Relaxed point defects in Ti2GeSi3 (Pmmn)

Each is one defect in a periodic cell, named by the atoms that it adds and removes. Nearby atoms may have rearranged, and its site needn't be the most stable one. Unless it was free, the lattice is the bulk crystal's, which may come from another functional.

One interstitial P atom (Ge16PSi48Ti32), relaxed in r2SCAN with the lattice free:
97
Lattice="-7.1097 0 14.0315 -14.2193 -7.1869 14.0315 28.4387 0.0001 -28.063" pbc="T T T"
Ti 20.436 -2.684 -19.021
Si 22.22 -0.896 -18.443
Ge 18.665 -2.697 -16.748
Ti 16.9 -4.481 -16.121
Ti 16.882 -0.901 -16.07
Ti 20.43 -0.913 -16.121
Si 15.11 -4.467 -14.158
Si 16.887 -2.705 -14.068
Si 15.11 -0.902 -14.062
Si 18.666 -0.905 -14.077
Ti 15.11 -2.724 -12.06
Ge 13.325 -4.54 -11.354
Ge 13.33 -0.885 -11.371
Ge 16.891 -0.885 -11.371
Si 13.307 -2.677 -9.74
Ti 11.563 -4.482 -9.002
Ti 11.547 -0.911 -9.002
Ti 15.11 -0.907 -9.018
Si 8.001 -6.29 -7.011
Si 9.783 -4.497 -7.015
Si 13.321 -4.454 -6.96
Si 8.001 -2.732 -6.954
Si 11.555 -2.697 -7.01
Si 9.79 -0.94 -6.96
Si 13.327 -0.897 -7.015
Ti 6.226 -6.29 -5.004
Ti 9.776 -6.29 -5.004
Ti 6.217 -2.71 -4.99
Ti 9.784 -2.71 -4.99
Si 8.001 -4.497 -4.412
Si 11.559 -4.494 -4.4
Si 8.001 -0.903 -4.386
Si 11.552 -0.899 -4.4
Ge 4.434 -6.29 -2.723
Ge 8.001 -6.29 -2.729
Ge 4.446 -2.697 -2.717
Ge 8.001 -2.695 -2.725
Ti 6.21 -4.481 -2.09
Ti 2.681 -0.913 -2.09
Ti 2.663 -4.493 -2.039
Ti 6.228 -0.901 -2.038
Si 6.178 -6.29 -0.132
Si 0.891 -0.926 -0.126
Si 2.668 -6.29 -0.033
Si 0.891 -4.491 -0.03
Si 4.447 -4.488 -0.046
Si 2.668 -2.688 -0.037
Si 6.224 -2.706 -0.037
Si 4.444 -0.905 -0.046
Ti 4.448 -6.29 1.939
Ti 0.891 -6.29 1.979
Ti 0.891 -2.669 1.972
Ti 4.446 -2.697 1.969
Ge -0.889 -4.508 2.66
Ge 2.671 -4.508 2.66
Ge -0.894 -0.853 2.678
Ge 2.676 -0.853 2.678
Si -0.913 -2.717 4.292
Si 2.694 -2.717 4.292
Si -0.899 -6.29 4.364
Si 2.681 -6.29 4.364
Ti -2.672 -4.482 5.029
Ti 0.891 -4.486 5.014
Ti -2.656 -0.911 5.029
Ti 0.891 -1.14 5.111
Si -4.429 -6.29 5.15
Si -0.892 -4.497 7.017
Si -2.664 -2.697 7.021
Si -4.436 -0.897 7.017
Si -6.219 -6.29 7.067
Si -2.636 -6.29 7.085
Si -4.429 -4.454 7.072
Si -6.219 -2.661 7.077
Si -0.899 -0.94 7.072
Ti -7.997 -6.29 9.027
Ti -4.44 -6.29 9.027
Ti -4.435 -2.684 9.042
Si -6.219 -4.491 9.645
Si -2.668 -4.494 9.631
Si -2.66 -0.899 9.631
Ge -9.762 -6.29 11.308
Ge -6.219 -6.29 11.329
Ge -6.219 -2.698 11.307
Ti -7.991 -4.493 11.993
Si -11.506 -6.29 13.899
Si -7.996 -6.29 13.998
Si -9.775 -4.488 13.986
Si -7.996 -2.688 13.995
Ti -13.328 -6.29 15.675
Ti -9.776 -6.29 15.97
Ti -9.774 -2.697 16.001
Ge -11.543 -4.54 16.709
P -13.328 -6.29 17.929
Si -11.525 -2.677 18.323
Ti -13.328 -4.254 19.142
Si -15.118 -6.29 19.182
Si -16.911 -6.29 21.116
